Relaxed structures: Fm-3m CaO(100) on Pm-3m K3AuO(110)

10 cells of CaO(100) on 3 of K3AuO(110), with [01-3] along [1-10]; the film is strained by +2.6% and −3.2% in the plane and +0.4% along its normal. The learned potential PET-MAD placed the film on the substrate, for up to three pairs of terminations. DFT then relaxed up to 6 Å on each side of the interface, with the rest of the substrate held and the rest of the film rigid, and the same atoms of each slab alone.

The interface (18 Au, 80 Ca, 54 K and 98 O atoms), relaxed in r2SCAN+rVV10:
250
Lattice="0 7.3334 0 -15.5564 0 0 0 0 53.76" pbc="T T F"
K -12.969 2.063 6.952
K -7.783 2.063 6.952
K -2.598 2.063 6.952
O -12.966 0.08 8.345
O -7.781 0.08 8.345
O -2.595 0.08 8.345
K -15.554 6.961 8.316
K -10.369 6.961 8.316
K -5.183 6.961 8.316
Au -10.375 3.418 8.59
Au -5.19 3.418 8.59
Au -0.004 3.418 8.59
K -12.967 5.343 10.007
K -7.781 5.343 10.007
K -2.596 5.343 10.007
K -12.964 1.646 10.395
K -7.779 1.646 10.395
K -2.593 1.646 10.395
Au -10.371 0 12.021
Au -5.186 0 12.021
Au 0 0 12.021
O -12.964 3.667 12.021
K -10.371 3.667 12.021
O -7.778 3.667 12.021
K -5.186 3.667 12.021
O -2.593 3.667 12.021
K 0 3.667 12.021
K -12.964 1.833 13.855
K -7.778 1.833 13.855
K -2.593 1.833 13.855
K -12.964 5.5 13.855
K -7.778 5.5 13.855
K -2.593 5.5 13.855
O -12.964 0 15.688
K -10.371 0 15.688
O -7.778 0 15.688
K -5.186 0 15.688
O -2.593 0 15.688
K 0 0 15.688
Au -10.371 3.667 15.688
Au -5.186 3.667 15.688
Au 0 3.667 15.688
K -12.964 1.833 17.521
K -7.778 1.833 17.521
K -2.593 1.833 17.521
K -12.964 5.5 17.521
K -7.778 5.5 17.521
K -2.593 5.5 17.521
Au -10.371 0 19.355
Au -5.186 0 19.355
Au 0 0 19.355
O -12.964 3.667 19.355
K -10.371 3.667 19.355
O -7.778 3.667 19.355
K -5.186 3.667 19.355
O -2.593 3.667 19.355
K 0 3.667 19.355
K -12.964 1.833 21.188
K -7.778 1.833 21.188
K -2.593 1.833 21.188
K -12.964 5.5 21.188
K -7.778 5.5 21.188
K -2.593 5.5 21.188
K -5.199 0.127 22.849
Au -5.078 3.599 22.865
O -7.793 0.016 23
K -0.006 0.105 22.976
Au -10.468 3.635 23.019
Au -0.021 3.618 23
O -2.602 7.301 23.038
O -12.985 0.014 23.167
K -10.385 7.315 23.184
K -7.576 5.195 24.43
K -2.623 5.299 24.531
K -13.104 5.269 24.695
K -7.923 1.727 25.012
K -2.648 1.729 25.037
K -12.907 1.816 25.123
Au -5.069 7.093 26.042
Au -0.306 7.17 26.252
O -7.717 3.822 26.523
Au -10.366 0.151 26.683
K -5.32 2.849 27.102
K -0.037 3.191 27.075
K -10.363 3.865 27.052
O -13.087 3.959 27.194
O -2.645 3.159 27.275
K -7.5 6.033 27.57
K -13.247 6.426 27.575
K -2.79 5.591 27.67
Ca -2.497 2.534 29.479
Ca -13.227 3.837 29.535
O -0.09 3.198 29.904
O -1.695 0.232 30.017
O -4.85 1.778 30.027
O -10.918 4.636 30.028
O -14.071 6.136 30.022
Ca -14.913 1.002 30.074
Ca -7.122 1.039 30.147
O -12.513 1.668 30.079
Ca -10.183 2.413 30.125
O -3.273 4.74 30.087
Ca -0.804 5.399 30.132
O -6.366 6.145 30.081
O -9.39 0.234 30.168
O -7.89 3.202 30.221
Ca -5.573 3.967 30.186
Ca -8.688 5.352 30.239
Ca -11.684 6.858 30.156
Ca -4.027 6.947 30.157
Ca -1.667 0.319 32.406
O -14.892 0.992 32.393
Ca -12.585 1.754 32.421
Ca -4.708 1.776 32.449
Ca -0.098 3.194 32.386
Ca -11.059 4.623 32.449
Ca -3.17 4.649 32.421
O -0.859 5.405 32.409
Ca -14.077 6.091 32.411
O -11.754 6.852 32.443
O -4.004 6.89 32.441
Ca -9.437 0.261 32.504
O -7.091 1 32.47
O -10.22 2.455 32.45
O -2.43 2.48 32.506
Ca -7.883 3.19 32.511
O -13.325 3.923 32.5
O -5.545 3.952 32.466
O -8.661 5.396 32.495
Ca -6.314 6.154 32.487
O -9.434 0.268 34.845
O -1.655 0.268 34.845
Ca -14.878 1.001 34.845
Ca -7.1 1.001 34.845
O -12.545 1.734 34.845
O -4.767 1.734 34.845
Ca -10.211 2.468 34.845
Ca -2.433 2.468 34.845
O -7.878 3.201 34.845
O -0.1 3.201 34.845
Ca -13.323 3.934 34.845
Ca -5.545 3.934 34.845
O -10.989 4.668 34.845
O -3.211 4.668 34.845
Ca -8.656 5.401 34.845
Ca -0.877 5.401 34.845
O -14.101 6.134 34.845
O -6.322 6.134 34.845
Ca -11.767 6.868 34.845
Ca -3.989 6.868 34.845
Ca -9.434 0.268 37.252
Ca -1.655 0.268 37.252
O -14.878 1.001 37.252
O -7.1 1.001 37.252
Ca -12.545 1.734 37.252
Ca -4.767 1.734 37.252
O -10.211 2.468 37.252
O -2.433 2.468 37.252
Ca -7.878 3.201 37.252
Ca -0.1 3.201 37.252
O -13.323 3.934 37.252
O -5.545 3.934 37.252
Ca -10.989 4.668 37.252
Ca -3.211 4.668 37.252
O -8.656 5.401 37.252
O -0.877 5.401 37.252
Ca -14.101 6.134 37.252
Ca -6.322 6.134 37.252
O -11.767 6.868 37.252
O -3.989 6.868 37.252
O -9.434 0.268 39.658
O -1.655 0.268 39.658
Ca -14.878 1.001 39.658
Ca -7.1 1.001 39.658
O -12.545 1.734 39.658
O -4.767 1.734 39.658
Ca -10.211 2.468 39.658
Ca -2.433 2.468 39.658
O -7.878 3.201 39.658
O -0.1 3.201 39.658
Ca -13.323 3.934 39.658
Ca -5.545 3.934 39.658
O -10.989 4.668 39.658
O -3.211 4.668 39.658
Ca -8.656 5.401 39.658
Ca -0.877 5.401 39.658
O -14.101 6.134 39.658
O -6.322 6.134 39.658
Ca -11.767 6.868 39.658
Ca -3.989 6.868 39.658
Ca -9.434 0.268 42.065
Ca -1.655 0.268 42.065
O -14.878 1.001 42.065
O -7.1 1.001 42.065
Ca -12.545 1.734 42.065
Ca -4.767 1.734 42.065
O -10.211 2.468 42.065
O -2.433 2.468 42.065
Ca -7.878 3.201 42.065
Ca -0.1 3.201 42.065
O -13.323 3.934 42.065
O -5.545 3.934 42.065
Ca -10.989 4.668 42.065
Ca -3.211 4.668 42.065
O -8.656 5.401 42.065
O -0.877 5.401 42.065
Ca -14.101 6.134 42.065
Ca -6.322 6.134 42.065
O -11.767 6.868 42.065
O -3.989 6.868 42.065
O -9.435 0.268 44.448
O -1.657 0.268 44.448
O -12.547 1.735 44.448
O -4.769 1.735 44.448
O -7.88 3.201 44.448
O -0.102 3.201 44.448
O -10.991 4.668 44.448
O -3.213 4.668 44.448
O -14.102 6.135 44.448
O -6.324 6.135 44.448
Ca -14.876 1.002 44.459
Ca -7.098 1.002 44.459
Ca -10.209 2.469 44.459
Ca -2.431 2.469 44.459
Ca -13.32 3.936 44.459
Ca -5.542 3.936 44.459
Ca -8.653 5.402 44.459
Ca -0.875 5.402 44.459
Ca -11.765 6.869 44.459
Ca -3.986 6.869 44.459
Ca -9.433 0.267 46.83
Ca -1.655 0.267 46.83
O -14.879 1 46.797
O -7.1 1 46.797
Ca -12.544 1.734 46.83
Ca -4.766 1.734 46.83
O -10.212 2.466 46.797
O -2.433 2.466 46.797
Ca -7.877 3.2 46.83
Ca -0.099 3.2 46.83
O -13.323 3.933 46.797
O -5.545 3.933 46.797
Ca -10.989 4.667 46.83
Ca -3.21 4.667 46.83
O -8.656 5.4 46.797
O -0.878 5.4 46.797
Ca -14.1 6.134 46.83
Ca -6.322 6.134 46.83
O -11.767 6.866 46.797
O -3.989 6.866 46.797

The strained slab of Fm-3m CaO(100) alone (80 Ca and 80 O atoms), relaxed in r2SCAN+rVV10:
160
Lattice="0 7.3334 0 -15.5564 0 0 0 0 30.24" pbc="T T F"
O -9.442 0.27 6.778
O -1.664 0.27 6.778
Ca -14.887 1.004 6.757
Ca -7.107 1.004 6.756
O -12.553 1.737 6.778
O -4.775 1.736 6.778
Ca -10.219 2.47 6.756
Ca -2.441 2.47 6.756
O -7.886 3.203 6.778
O -0.108 3.203 6.778
Ca -13.33 3.937 6.756
Ca -5.552 3.937 6.756
O -10.998 4.67 6.778
O -3.219 4.67 6.778
Ca -8.664 5.404 6.756
Ca -0.885 5.403 6.756
O -14.109 6.136 6.778
O -6.33 6.137 6.778
Ca -11.775 6.87 6.756
Ca -3.996 6.87 6.756
Ca -9.441 0.27 9.121
Ca -1.664 0.27 9.122
O -14.886 1.004 9.111
O -7.108 1.004 9.111
Ca -12.553 1.737 9.121
Ca -4.774 1.737 9.122
O -10.219 2.47 9.111
O -2.441 2.47 9.111
Ca -7.886 3.204 9.121
Ca -0.108 3.204 9.121
O -13.331 3.937 9.111
O -5.553 3.937 9.111
Ca -10.997 4.671 9.122
Ca -3.219 4.67 9.121
O -8.664 5.404 9.111
O -0.886 5.403 9.111
Ca -14.108 6.137 9.121
Ca -6.33 6.137 9.121
O -11.775 6.87 9.111
O -3.997 6.87 9.111
O -9.442 0.27 11.513
O -1.663 0.27 11.513
Ca -14.886 1.004 11.513
Ca -7.108 1.004 11.513
O -12.553 1.737 11.513
O -4.775 1.737 11.513
Ca -10.219 2.47 11.513
Ca -2.441 2.47 11.513
O -7.886 3.204 11.513
O -0.108 3.204 11.513
Ca -13.331 3.937 11.513
Ca -5.553 3.937 11.513
O -10.997 4.67 11.513
O -3.219 4.67 11.513
Ca -8.664 5.404 11.513
Ca -0.885 5.404 11.513
O -14.108 6.137 11.513
O -6.33 6.137 11.513
Ca -11.775 6.87 11.513
Ca -3.997 6.87 11.513
Ca -9.442 0.27 13.919
Ca -1.663 0.27 13.919
O -14.886 1.004 13.919
O -7.108 1.004 13.919
Ca -12.553 1.737 13.919
Ca -4.775 1.737 13.919
O -10.219 2.47 13.919
O -2.441 2.47 13.919
Ca -7.886 3.204 13.919
Ca -0.108 3.204 13.919
O -13.331 3.937 13.919
O -5.553 3.937 13.919
Ca -10.997 4.67 13.919
Ca -3.219 4.67 13.919
O -8.664 5.404 13.919
O -0.885 5.404 13.919
Ca -14.108 6.137 13.919
Ca -6.33 6.137 13.919
O -11.775 6.87 13.919
O -3.997 6.87 13.919
O -9.442 0.27 16.326
O -1.663 0.27 16.326
Ca -14.886 1.004 16.326
Ca -7.108 1.004 16.326
O -12.553 1.737 16.326
O -4.775 1.737 16.326
Ca -10.219 2.47 16.326
Ca -2.441 2.47 16.326
O -7.886 3.204 16.326
O -0.108 3.204 16.326
Ca -13.331 3.937 16.326
Ca -5.553 3.937 16.326
O -10.997 4.67 16.326
O -3.219 4.67 16.326
Ca -8.664 5.404 16.326
Ca -0.885 5.404 16.326
O -14.108 6.137 16.326
O -6.33 6.137 16.326
Ca -11.775 6.87 16.326
Ca -3.997 6.87 16.326
Ca -9.442 0.27 18.732
Ca -1.663 0.27 18.732
O -14.886 1.004 18.732
O -7.108 1.004 18.732
Ca -12.553 1.737 18.732
Ca -4.775 1.737 18.732
O -10.219 2.47 18.732
O -2.441 2.47 18.732
Ca -7.886 3.204 18.732
Ca -0.108 3.204 18.732
O -13.331 3.937 18.732
O -5.553 3.937 18.732
Ca -10.997 4.67 18.732
Ca -3.219 4.67 18.732
O -8.664 5.404 18.732
O -0.885 5.404 18.732
Ca -14.108 6.137 18.732
Ca -6.33 6.137 18.732
O -11.775 6.87 18.732
O -3.997 6.87 18.732
O -9.444 0.271 21.116
O -1.665 0.271 21.116
Ca -14.884 1.005 21.127
Ca -7.106 1.005 21.127
O -12.555 1.737 21.116
O -4.777 1.737 21.116
Ca -10.217 2.471 21.127
Ca -2.439 2.471 21.127
O -7.888 3.204 21.116
O -0.11 3.204 21.116
Ca -13.328 3.938 21.127
Ca -5.55 3.938 21.127
O -10.999 4.671 21.116
O -3.221 4.671 21.116
Ca -8.661 5.405 21.127
Ca -0.883 5.405 21.127
O -14.11 6.137 21.116
O -6.332 6.137 21.116
Ca -11.773 6.872 21.127
Ca -3.994 6.872 21.127
Ca -9.441 0.27 23.498
Ca -1.663 0.27 23.498
O -14.887 1.002 23.464
O -7.108 1.002 23.464
Ca -12.552 1.736 23.498
Ca -4.774 1.736 23.498
O -10.22 2.469 23.464
O -2.441 2.469 23.464
Ca -7.885 3.203 23.498
Ca -0.107 3.203 23.498
O -13.331 3.936 23.464
O -5.553 3.936 23.464
Ca -10.996 4.67 23.498
Ca -3.218 4.67 23.498
O -8.664 5.402 23.464
O -0.886 5.402 23.464
Ca -14.108 6.136 23.498
Ca -6.33 6.136 23.498
O -11.775 6.869 23.464
O -3.997 6.869 23.464
